Relaxed structures: Pnma Co2Si(101) on F-43m AlSb(111)B

4 cells of Co2Si(101) on 8 of AlSb(111)B, with [10-1] along [10-1]; the film is strained by +3.2% and +2.9% in the plane and −2.4% along its normal. The learned potential PET-MAD placed the film on the substrate, for up to three pairs of terminations. DFT then relaxed up to 6 Å on each side of the interface, with the rest of the substrate held and the rest of the film rigid, and the same atoms of each slab alone.

The interface (56 Al, 96 Co, 56 Sb and 48 Si atoms), relaxed in r2SCAN+rVV10:
256
Lattice="8.7189 0 0 0 15.1016 0 0 0 50.4" pbc="T T F"
Sb 2.174 6.286 7.658
Sb 6.533 13.837 7.658
Al 4.117 7.406 9.343
Al 8.476 14.956 9.343
Al 2.187 4.044 9.353
Al 0.24 7.416 9.353
Al 6.546 11.595 9.353
Al 4.6 14.966 9.353
Sb 2.177 1.254 9.878
Sb 6.536 8.804 9.878
Al 6.551 3.777 10.284
Al 2.192 11.328 10.284
Sb 6.549 1.226 10.574
Sb 4.338 5.048 10.575
Sb 0.04 5.053 10.578
Sb 2.189 8.776 10.574
Sb 4.399 12.604 10.578
Sb 8.698 12.599 10.575
Al 2.179 1.258 12.842
Al 6.538 8.809 12.842
Al 6.539 1.267 13.211
Al 4.367 5.029 13.212
Al 8.71 5.029 13.214
Al 2.179 8.818 13.211
Al 0.008 12.58 13.212
Al 4.351 12.579 13.214
Sb 0 2.517 13.993
Sb 4.359 2.517 13.993
Sb 2.18 6.292 13.993
Sb 6.539 6.292 13.993
Sb 0 10.068 13.993
Sb 4.359 10.068 13.993
Sb 2.18 13.843 13.993
Sb 6.539 13.843 13.993
Al 0 2.517 16.662
Al 4.359 2.517 16.662
Al 2.18 6.292 16.662
Al 6.539 6.292 16.662
Al 0 10.068 16.662
Al 4.359 10.068 16.662
Al 2.18 13.843 16.662
Al 6.539 13.843 16.662
Sb 0 0 17.552
Sb 4.359 0 17.552
Sb 2.18 3.775 17.552
Sb 6.539 3.775 17.552
Sb 0 7.551 17.552
Sb 4.359 7.551 17.552
Sb 2.18 11.326 17.552
Sb 6.539 11.326 17.552
Al 0 0 20.222
Al 4.359 0 20.222
Al 2.18 3.775 20.222
Al 6.539 3.775 20.222
Al 0 7.551 20.222
Al 4.359 7.551 20.222
Al 2.18 11.326 20.222
Al 6.539 11.326 20.222
Sb 2.18 1.258 21.112
Sb 6.539 1.258 21.112
Sb 0 5.034 21.112
Sb 4.359 5.034 21.112
Sb 2.18 8.809 21.112
Sb 6.539 8.809 21.112
Sb 0 12.585 21.112
Sb 4.359 12.585 21.112
Al 2.18 1.258 23.781
Al 6.539 1.258 23.781
Al 0 5.034 23.781
Al 4.359 5.034 23.781
Al 2.18 8.809 23.781
Al 6.539 8.809 23.781
Al 0 12.585 23.781
Al 4.359 12.585 23.781
Sb 0 2.517 24.671
Sb 4.359 2.517 24.671
Sb 2.18 6.292 24.671
Sb 6.539 6.292 24.671
Sb 0 10.068 24.671
Sb 4.359 10.068 24.671
Sb 2.18 13.843 24.671
Sb 6.539 13.843 24.671
Al 0.04 2.516 27.299
Al 4.436 2.469 27.316
Al 6.229 6.265 27.276
Al 4.415 10.017 27.277
Al 8.705 10.114 27.313
Al 2.025 6.274 27.42
Al 2.348 13.805 27.35
Al 6.606 13.864 27.448
Sb 8.363 7.59 28.065
Sb 0.192 0.009 28.172
Sb 2.244 3.655 28.249
Sb 6.575 3.819 28.174
Sb 2.259 11.215 28.213
Sb 6.531 11.263 28.338
Sb 4.438 0.048 28.424
Sb 4.196 7.605 28.371
Sb 1.355 8.093 30.623
Al 7.415 8.224 30.731
Al 7.026 4.13 30.836
Sb 0.732 5.245 30.755
Sb 0.384 12.433 30.826
Al 0.915 0.049 30.853
Sb 7.15 1.348 30.856
Al 2.488 2.835 30.915
Al 2.59 10.591 30.897
Sb 4.359 5.058 30.985
Al 5.934 10.607 30.955
Sb 4.358 12.859 30.977
Al 4.378 8.246 31.106
Al 4.357 0.78 31.207
Co 2.336 1.034 32.398
Co 2.381 4.714 32.478
Co 2.389 12.333 32.47
Co 2.53 8.644 32.593
Co 6.177 8.618 32.617
Co 4.252 10.446 32.639
Co 4.2 2.872 32.73
Co 6.107 12.26 32.812
Co 6.023 4.798 32.901
Si 7.349 6.639 32.877
Co 4.143 6.668 32.882
Si 7.531 10.451 32.924
Co 4.095 14.246 32.949
Si 7.344 14.155 32.932
Co 8.595 0.941 33.05
Si 7.271 2.881 33.018
Co 0.026 8.513 32.961
Co 5.991 0.927 33.084
Co 8.616 4.76 33.118
Co 8.688 12.338 33.257
Si 1.597 2.871 33.431
Si 1.673 14.237 33.439
Si 1.791 6.665 33.499
Si 1.683 10.487 33.503
Si 4.286 8.584 34.118
Si 4.154 12.276 34.13
Si 3.966 1.056 34.165
Si 4.064 4.753 34.166
Co 5.902 10.389 34.531
Co 5.785 2.936 34.645
Co 5.873 6.727 34.562
Co 5.833 14.115 34.626
Co 1.698 1.009 34.828
Co 1.728 4.772 34.849
Co 8.587 2.883 34.911
Co 8.61 6.684 34.864
Co 1.734 8.563 34.87
Co 8.617 10.387 34.927
Co 1.778 12.345 34.871
Co 8.617 14.225 34.932
Si 7.26 8.542 34.999
Si 7.252 0.987 35.066
Si 7.234 4.792 35.055
Si 7.235 12.306 35.086
Co 3.413 2.906 35.349
Co 3.476 10.412 35.285
Co 3.465 6.693 35.355
Co 3.443 14.204 35.373
Co 5.199 0.994 36.136
Co 5.201 4.798 36.182
Co 5.234 8.551 36.196
Co 5.205 12.296 36.193
Si 1.471 6.666 36.533
Si 1.46 2.893 36.564
Si 1.506 10.433 36.554
Si 1.476 14.217 36.571
Co 0.102 1.002 36.73
Co 6.913 2.884 36.742
Co 0.097 4.786 36.708
Co 6.937 6.661 36.728
Co 0.103 8.546 36.714
Co 6.929 10.438 36.732
Co 0.121 12.315 36.72
Co 6.926 14.209 36.744
Co 2.783 1.005 37.003
Co 2.785 4.785 37.015
Co 2.797 8.551 37.012
Co 2.802 12.321 37.014
Si 4.575 2.886 37.31
Si 4.586 6.67 37.335
Si 4.555 10.427 37.317
Si 4.592 14.213 37.324
Si 6.91 0.998 38.062
Si 6.91 4.773 38.062
Si 6.91 8.548 38.062
Si 6.91 12.324 38.062
Co 0.028 2.883 38.406
Co 0.028 6.659 38.406
Co 0.028 10.434 38.406
Co 0.028 14.21 38.406
Co 4.583 1 38.681
Co 2.707 2.889 38.726
Co 4.583 4.775 38.681
Co 2.707 6.665 38.726
Co 4.583 8.55 38.681
Co 2.707 10.44 38.726
Co 4.583 12.326 38.681
Co 2.707 14.216 38.726
Si 1.348 0.999 38.877
Si 1.348 4.774 38.877
Si 1.348 8.55 38.877
Si 1.348 12.325 38.877
Co 6.296 2.885 39.178
Co 6.296 6.661 39.178
Co 6.296 10.436 39.178
Co 6.296 14.211 39.178
Co 8.072 0.998 40.021
Co 8.072 4.774 40.021
Co 8.072 8.549 40.021
Co 8.072 12.324 40.021
Si 4.307 2.887 40.394
Si 4.307 6.663 40.394
Si 4.307 10.438 40.394
Si 4.307 14.213 40.394
Co 2.936 1 40.538
Co 2.936 4.776 40.538
Co 2.936 8.551 40.538
Co 2.936 12.326 40.538
Co 1.06 2.883 40.583
Co 1.06 6.658 40.583
Co 1.06 10.434 40.583
Co 1.06 14.209 40.583
Co 5.681 0.999 40.823
Co 5.681 4.775 40.823
Co 5.681 8.55 40.823
Co 5.681 12.326 40.823
Si 7.359 2.886 41.146
Si 7.359 6.662 41.146
Si 7.359 10.437 41.146
Si 7.359 14.212 41.146
Si 1.293 0.997 42.146
Si 1.293 4.773 42.146
Si 1.293 8.548 42.146
Si 1.293 12.324 42.146
Co 2.836 2.886 42.274
Co 2.836 6.661 42.274
Co 2.836 10.437 42.274
Co 2.836 14.212 42.274
Co 7.505 0.998 42.443
Co 7.505 4.774 42.443
Co 7.505 8.549 42.443
Co 7.505 12.325 42.443
Co 5.477 2.886 42.473
Co 5.477 6.662 42.473
Co 5.477 10.437 42.473
Co 5.477 14.213 42.473
Si 4.184 0.999 42.592
Si 4.184 4.774 42.592
Si 4.184 8.55 42.592
Si 4.184 12.325 42.592
Co 0.184 2.885 42.784
Co 0.184 6.66 42.784
Co 0.184 10.435 42.784
Co 0.184 14.211 42.784

The strained slab of Pnma Co2Si(101) alone (96 Co and 48 Si atoms), relaxed in r2SCAN+rVV10:
144
Lattice="8.7189 0 0 0 15.1016 0 0 0 24" pbc="T T F"
Co 2.659 0.989 6.927
Co 2.658 4.764 6.927
Co 2.658 8.54 6.927
Co 2.658 12.315 6.927
Si 7.4 2.876 7.051
Si 7.4 6.652 7.051
Si 7.4 10.427 7.05
Si 7.399 14.202 7.051
Co 6.091 0.989 7.242
Co 4.018 2.877 7.243
Co 6.092 4.764 7.242
Co 4.018 6.652 7.243
Co 6.092 8.539 7.242
Co 4.018 10.427 7.243
Co 6.091 12.315 7.242
Co 4.018 14.202 7.243
Co 8.7 0.989 7.443
Co 8.7 4.764 7.443
Co 8.7 8.539 7.444
Co 8.7 12.315 7.443
Si 1.488 2.876 7.502
Si 1.487 6.652 7.501
Si 1.487 10.427 7.501
Si 1.488 14.202 7.502
Si 4.193 0.989 8.559
Si 4.193 4.764 8.558
Si 4.193 8.54 8.558
Si 4.193 12.315 8.558
Co 5.853 2.876 8.849
Co 5.853 6.652 8.849
Co 5.853 10.427 8.849
Co 5.853 14.202 8.85
Co 1.744 0.989 9.125
Co 1.744 4.764 9.125
Co 1.744 8.539 9.125
Co 1.744 12.315 9.125
Co 8.619 2.876 9.185
Co 8.619 6.651 9.185
Co 8.619 10.427 9.185
Co 8.619 14.202 9.185
Si 7.248 0.988 9.305
Si 7.248 4.764 9.305
Si 7.248 8.539 9.305
Si 7.248 12.315 9.305
Co 3.462 2.877 9.68
Co 3.462 6.652 9.68
Co 3.462 10.427 9.68
Co 3.462 14.203 9.68
Co 5.265 0.989 10.521
Co 5.265 4.764 10.521
Co 5.265 8.54 10.521
Co 5.265 12.315 10.521
Si 1.479 2.876 10.824
Si 1.479 6.652 10.824
Si 1.48 10.427 10.824
Si 1.479 14.202 10.824
Co 0.113 0.988 10.997
Co 6.96 2.876 11.006
Co 0.113 4.763 10.997
Co 6.96 6.651 11.006
Co 0.113 8.538 10.997
Co 6.96 10.427 11.006
Co 0.113 12.314 10.997
Co 6.96 14.202 11.006
Co 2.797 0.99 11.307
Co 2.797 4.765 11.307
Co 2.797 8.54 11.307
Co 2.797 12.316 11.307
Si 4.6 2.877 11.63
Si 4.6 6.652 11.63
Si 4.6 10.428 11.63
Si 4.6 14.203 11.629
Si 6.923 0.988 12.352
Si 6.923 4.763 12.352
Si 6.923 8.538 12.352
Si 6.923 12.314 12.352
Co 0.041 2.873 12.696
Co 0.041 6.649 12.696
Co 0.041 10.424 12.696
Co 0.041 14.2 12.696
Co 4.596 0.99 12.971
Co 2.72 2.88 13.016
Co 4.596 4.765 12.971
Co 2.72 6.655 13.016
Co 4.596 8.54 12.971
Co 2.72 10.43 13.016
Co 4.596 12.316 12.971
Co 2.72 14.206 13.016
Si 1.361 0.989 13.167
Si 1.361 4.764 13.167
Si 1.361 8.54 13.167
Si 1.361 12.315 13.167
Co 6.309 2.875 13.469
Co 6.309 6.651 13.469
Co 6.309 10.426 13.469
Co 6.309 14.201 13.469
Co 8.085 0.988 14.312
Co 8.085 4.764 14.312
Co 8.085 8.539 14.312
Co 8.085 12.314 14.312
Si 4.32 2.877 14.684
Si 4.32 6.653 14.684
Si 4.32 10.428 14.684
Si 4.32 14.204 14.684
Co 2.949 0.99 14.828
Co 2.949 4.766 14.828
Co 2.949 8.541 14.828
Co 2.949 12.316 14.828
Co 1.073 2.873 14.874
Co 1.073 6.648 14.874
Co 1.073 10.424 14.874
Co 1.073 14.199 14.874
Co 5.694 0.989 15.113
Co 5.694 4.765 15.113
Co 5.694 8.54 15.113
Co 5.694 12.316 15.113
Si 7.372 2.876 15.437
Si 7.372 6.652 15.437
Si 7.372 10.427 15.437
Si 7.372 14.202 15.437
Si 1.306 0.987 16.436
Si 1.306 4.763 16.436
Si 1.306 8.538 16.436
Si 1.306 12.314 16.436
Co 2.849 2.876 16.565
Co 2.849 6.651 16.565
Co 2.849 10.427 16.565
Co 2.849 14.202 16.565
Co 7.518 0.988 16.734
Co 7.518 4.764 16.734
Co 7.518 8.539 16.734
Co 7.518 12.315 16.734
Co 5.49 2.876 16.764
Co 5.49 6.652 16.764
Co 5.49 10.427 16.764
Co 5.49 14.202 16.764
Si 4.197 0.989 16.882
Si 4.197 4.764 16.882
Si 4.197 8.54 16.882
Si 4.197 12.315 16.882
Co 0.197 2.875 17.075
Co 0.197 6.65 17.075
Co 0.197 10.425 17.075
Co 0.197 14.201 17.075

The interface (56 Al, 96 Co, 56 Sb and 48 Si atoms), relaxed in r2SCAN+rVV10:
256
Lattice="8.7189 0 0 0 15.1016 0 0 0 50.4" pbc="T T F"
Sb 2.174 6.286 7.461
Sb 6.533 13.837 7.461
Al 4.117 7.406 9.146
Al 8.476 14.956 9.146
Al 2.187 4.044 9.156
Al 0.24 7.416 9.157
Al 6.546 11.595 9.156
Al 4.6 14.966 9.157
Sb 2.177 1.254 9.681
Sb 6.536 8.804 9.681
Al 6.551 3.777 10.087
Al 2.192 11.328 10.087
Sb 6.549 1.226 10.377
Sb 4.338 5.048 10.379
Sb 0.04 5.053 10.381
Sb 2.189 8.776 10.377
Sb 4.399 12.604 10.381
Sb 8.698 12.599 10.379
Al 2.179 1.258 12.645
Al 6.538 8.809 12.645
Al 6.539 1.267 13.014
Al 4.367 5.029 13.015
Al 8.71 5.029 13.017
Al 2.179 8.818 13.014
Al 0.008 12.58 13.015
Al 4.351 12.579 13.017
Sb 0 2.517 13.796
Sb 4.359 2.517 13.796
Sb 2.18 6.292 13.796
Sb 6.539 6.292 13.796
Sb 0 10.068 13.796
Sb 4.359 10.068 13.796
Sb 2.18 13.843 13.796
Sb 6.539 13.843 13.796
Al 0 2.517 16.465
Al 4.359 2.517 16.465
Al 2.18 6.292 16.465
Al 6.539 6.292 16.465
Al 0 10.068 16.465
Al 4.359 10.068 16.465
Al 2.18 13.843 16.465
Al 6.539 13.843 16.465
Sb 0 0 17.355
Sb 4.359 0 17.355
Sb 2.18 3.775 17.355
Sb 6.539 3.775 17.355
Sb 0 7.551 17.355
Sb 4.359 7.551 17.355
Sb 2.18 11.326 17.355
Sb 6.539 11.326 17.355
Al 0 0 20.025
Al 4.359 0 20.025
Al 2.18 3.775 20.025
Al 6.539 3.775 20.025
Al 0 7.551 20.025
Al 4.359 7.551 20.025
Al 2.18 11.326 20.025
Al 6.539 11.326 20.025
Sb 2.18 1.258 20.915
Sb 6.539 1.258 20.915
Sb 0 5.034 20.915
Sb 4.359 5.034 20.915
Sb 2.18 8.809 20.915
Sb 6.539 8.809 20.915
Sb 0 12.585 20.915
Sb 4.359 12.585 20.915
Al 2.18 1.258 23.584
Al 6.539 1.258 23.584
Al 0 5.034 23.584
Al 4.359 5.034 23.584
Al 2.18 8.809 23.584
Al 6.539 8.809 23.584
Al 0 12.585 23.584
Al 4.359 12.585 23.584
Sb 0 2.517 24.474
Sb 4.359 2.517 24.474
Sb 2.18 6.292 24.474
Sb 6.539 6.292 24.474
Sb 0 10.068 24.474
Sb 4.359 10.068 24.474
Sb 2.18 13.843 24.474
Sb 6.539 13.843 24.474
Al 8.666 2.399 27.103
Al 4.463 2.576 27.095
Al 6.485 6.333 27.128
Al 8.687 9.972 27.123
Al 4.457 10.078 27.105
Al 2.037 6.303 27.245
Al 6.644 13.822 27.177
Al 2.189 13.873 27.168
Sb 2.156 3.664 27.806
Sb 2.191 11.243 27.777
Sb 4.438 0.058 27.965
Sb 4.285 7.588 28.035
Sb 6.625 3.861 28.072
Sb 6.64 11.294 28.194
Sb 0.038 15.082 28.233
Sb 8.528 7.58 28.321
Al 2.503 2.891 30.335
Al 2.647 10.822 30.333
Sb 4.508 12.882 30.441
Sb 4.428 5.026 30.48
Al 4.251 0.81 30.605
Al 4.328 8.521 30.588
Sb 7.189 1.25 30.761
Al 7.075 4.058 30.838
Al 7.181 8.203 30.847
Al 7.032 11.947 30.89
Sb 0.915 12.769 31.04
Sb 0.954 5.001 31.081
Sb 1.44 8.467 31.339
Al 1.505 0.837 31.638
Si 3.956 2.837 32.429
Si 3.801 6.627 32.448
Si 3.99 10.433 32.391
Co 5.603 8.461 32.545
Si 3.701 14.209 32.518
Co 5.533 0.962 32.661
Co 5.627 4.603 32.656
Co 1.646 10.599 32.719
Co 5.569 12.182 32.691
Co 1.621 2.98 32.753
Co 1.511 6.562 32.95
Co 8.222 8.449 32.92
Co 8.19 0.874 32.987
Co 8.192 4.7 33.012
Co 8.182 12.264 32.993
Co 1.469 14.099 33.03
Si 6.925 6.572 33.169
Si 6.935 10.342 33.159
Si 6.899 14.121 33.21
Si 6.932 2.795 33.257
Co 3.205 8.548 33.462
Co 3.197 0.995 33.588
Co 3.274 4.735 33.568
Co 3.268 12.289 33.618
Co 4.966 6.616 34.342
Co 4.955 2.823 34.42
Co 4.97 10.357 34.385
Co 4.949 14.155 34.372
Si 1.141 0.947 34.545
Si 1.167 8.494 34.547
Si 1.178 4.716 34.559
Si 1.157 12.253 34.577
Co 8.573 2.819 34.809
Co 8.543 6.604 34.824
Co 6.677 8.478 34.817
Co 8.567 10.36 34.768
Co 6.66 0.92 34.865
Co 6.654 4.717 34.864
Co 6.666 12.257 34.862
Co 8.523 14.15 34.866
Co 2.476 2.84 35.107
Co 2.517 6.627 35.133
Co 2.484 10.37 35.081
Co 2.505 14.166 35.178
Si 4.346 0.934 35.53
Si 4.339 4.736 35.511
Si 4.313 8.481 35.474
Si 4.367 12.257 35.53
Si 6.679 2.828 36.181
Si 6.657 6.607 36.179
Si 6.69 10.36 36.165
Si 6.629 14.14 36.201
Co 8.463 0.951 36.511
Co 8.478 4.715 36.497
Co 8.47 8.494 36.495
Co 8.476 12.24 36.502
Co 2.42 0.947 36.82
Co 4.291 2.837 36.825
Co 2.425 4.726 36.817
Co 4.311 6.613 36.819
Co 2.425 8.493 36.822
Co 4.296 10.359 36.813
Co 2.425 12.258 36.81
Co 4.307 14.146 36.833
Si 1.075 2.833 36.998
Si 1.072 6.607 36.997
Si 1.077 10.371 36.986
Si 1.064 14.15 37.012
Co 6.018 0.945 37.338
Co 6.02 4.716 37.339
Co 6.022 8.492 37.324
Co 6.02 12.243 37.338
Co 7.758 2.828 38.163
Co 7.758 6.603 38.163
Co 7.758 10.379 38.163
Co 7.758 14.154 38.163
Si 4.023 0.939 38.497
Si 4.023 4.714 38.497
Si 4.023 8.489 38.497
Si 4.023 12.265 38.497
Co 0.787 0.937 38.686
Co 2.671 2.826 38.678
Co 0.787 4.713 38.686
Co 2.671 6.602 38.678
Co 0.787 8.488 38.686
Co 2.671 10.377 38.678
Co 0.787 12.264 38.686
Co 2.671 14.152 38.678
Co 5.34 2.825 38.989
Co 5.34 6.601 38.989
Co 5.34 10.376 38.989
Co 5.34 14.151 38.989
Si 7.185 0.939 39.297
Si 7.185 4.715 39.297
Si 7.185 8.49 39.297
Si 7.185 12.265 39.297
Si 0.765 2.825 39.991
Si 0.765 6.601 39.991
Si 0.765 10.376 39.991
Si 0.765 14.151 39.991
Co 2.598 0.938 40.372
Co 2.598 4.714 40.372
Co 2.598 8.489 40.372
Co 2.598 12.265 40.372
Co 7.142 2.826 40.644
Co 7.142 6.602 40.644
Co 7.142 10.377 40.644
Co 7.142 14.152 40.644
Co 5.308 0.937 40.667
Co 5.308 4.712 40.667
Co 5.308 8.488 40.667
Co 5.308 12.263 40.667
Si 3.93 2.825 40.901
Si 3.93 6.601 40.901
Si 3.93 10.376 40.901
Si 3.93 14.152 40.901
Co 0.104 0.938 41.126
Co 0.104 4.713 41.126
Co 0.104 8.489 41.126
Co 0.104 12.264 41.126
Co 1.883 2.826 41.951
Co 1.883 6.602 41.951
Co 1.883 10.377 41.951
Co 1.883 14.152 41.951
Co 3.644 0.935 42.442
Si 6.856 0.939 42.407
Co 5.571 2.828 42.442
Co 3.644 4.711 42.442
Si 6.856 4.715 42.407
Co 5.571 6.603 42.442
Co 3.644 8.486 42.442
Si 6.856 8.49 42.407
Co 5.571 10.379 42.442
Co 3.644 12.262 42.442
Si 6.856 12.265 42.407
Co 5.571 14.154 42.442
Co 8.287 2.824 42.716
Co 8.287 6.599 42.716
Co 8.287 10.374 42.716
Co 8.287 14.15 42.716
Si 1.361 0.939 42.981
Si 1.361 4.714 42.981
Si 1.361 8.49 42.981
Si 1.361 12.265 42.981

The strained slab of Pnma Co2Si(101) alone (96 Co and 48 Si atoms), relaxed in r2SCAN+rVV10:
144
Lattice="8.7189 0 0 0 15.1016 0 0 0 24" pbc="T T F"
Si 3.753 2.831 6.765
Si 3.751 6.606 6.766
Si 3.754 10.381 6.765
Si 3.75 14.157 6.766
Co 5.568 0.942 7.029
Co 5.567 4.717 7.029
Co 5.568 8.494 7.029
Co 5.568 12.267 7.029
Co 8.291 0.942 7.321
Co 1.446 2.831 7.293
Si 7.009 2.83 7.293
Co 8.291 4.718 7.321
Co 1.445 6.606 7.293
Si 7.009 6.605 7.293
Co 8.291 8.492 7.321
Co 1.446 10.381 7.293
Si 7.01 10.381 7.293
Co 8.291 12.269 7.321
Co 1.444 14.157 7.293
Si 7.009 14.156 7.293
Co 3.239 0.943 7.784
Co 3.239 4.718 7.784
Co 3.239 8.494 7.784
Co 3.239 12.268 7.784
Co 5.026 2.83 8.632
Co 5.026 6.605 8.631
Co 5.026 10.381 8.632
Co 5.026 14.156 8.631
Si 1.199 0.942 8.844
Si 1.199 4.718 8.844
Si 1.199 8.493 8.844
Si 1.2 12.268 8.844
Co 6.69 0.942 9.104
Co 8.546 2.83 9.101
Co 6.69 4.718 9.104
Co 8.546 6.605 9.101
Co 6.69 8.493 9.104
Co 8.546 10.381 9.101
Co 6.69 12.268 9.104
Co 8.546 14.156 9.102
Co 2.537 2.83 9.376
Co 2.537 6.606 9.375
Co 2.537 10.381 9.376
Co 2.536 14.156 9.375
Si 4.345 0.942 9.74
Si 4.345 4.718 9.74
Si 4.345 8.493 9.74
Si 4.345 12.268 9.74
Si 6.66 2.83 10.444
Si 6.66 6.605 10.444
Si 6.661 10.381 10.444
Si 6.66 14.156 10.444
Co 8.475 0.942 10.754
Co 8.475 4.718 10.754
Co 8.475 8.493 10.754
Co 8.475 12.268 10.754
Co 2.449 0.942 11.075
Co 4.328 2.83 11.065
Co 2.449 4.718 11.075
Co 4.328 6.605 11.065
Co 2.449 8.493 11.075
Co 4.329 10.381 11.066
Co 2.449 12.268 11.075
Co 4.328 14.156 11.065
Si 1.095 2.83 11.255
Si 1.095 6.605 11.255
Si 1.095 10.38 11.255
Si 1.095 14.156 11.255
Co 6.04 0.942 11.594
Co 6.04 4.718 11.594
Co 6.04 8.493 11.594
Co 6.04 12.268 11.594
Co 7.782 2.832 12.413
Co 7.782 6.607 12.413
Co 7.782 10.382 12.413
Co 7.782 14.158 12.413
Si 4.047 0.942 12.747
Si 4.047 4.718 12.747
Si 4.047 8.493 12.747
Si 4.047 12.268 12.747
Co 0.811 0.941 12.936
Co 2.695 2.83 12.928
Co 0.811 4.716 12.936
Co 2.695 6.605 12.928
Co 0.811 8.492 12.936
Co 2.695 10.381 12.928
Co 0.811 12.267 12.936
Co 2.695 14.156 12.928
Co 5.364 2.829 13.24
Co 5.364 6.604 13.24
Co 5.364 10.38 13.24
Co 5.364 14.155 13.24
Si 7.209 0.943 13.548
Si 7.209 4.718 13.548
Si 7.209 8.494 13.548
Si 7.209 12.269 13.548
Si 0.789 2.829 14.241
Si 0.789 6.604 14.241
Si 0.789 10.38 14.241
Si 0.789 14.155 14.241
Co 2.621 0.942 14.623
Co 2.621 4.718 14.623
Co 2.621 8.493 14.623
Co 2.621 12.268 14.623
Co 5.332 0.941 14.917
Co 7.166 2.83 14.894
Co 5.332 4.716 14.917
Co 7.166 6.605 14.894
Co 5.332 8.492 14.917
Co 7.166 10.381 14.894
Co 5.332 12.267 14.917
Co 7.166 14.156 14.894
Si 3.954 2.829 15.151
Si 3.954 6.604 15.151
Si 3.954 10.38 15.151
Si 3.954 14.155 15.151
Co 0.128 0.942 15.377
Co 0.128 4.717 15.377
Co 0.128 8.492 15.377
Co 0.128 12.268 15.377
Co 1.907 2.83 16.202
Co 1.907 6.605 16.202
Co 1.907 10.381 16.202
Co 1.907 14.156 16.202
Co 3.668 0.939 16.693
Si 6.88 0.943 16.657
Co 5.595 2.832 16.692
Co 3.668 4.715 16.693
Si 6.88 4.718 16.657
Co 5.595 6.607 16.692
Co 3.668 8.49 16.693
Si 6.88 8.494 16.657
Co 5.595 10.382 16.692
Co 3.668 12.265 16.693
Si 6.88 12.269 16.657
Co 5.595 14.158 16.692
Co 8.31 2.827 16.966
Co 8.31 6.603 16.966
Co 8.31 10.378 16.966
Co 8.31 14.153 16.966
Si 1.385 0.943 17.232
Si 1.385 4.718 17.232
Si 1.385 8.493 17.232
Si 1.385 12.269 17.232
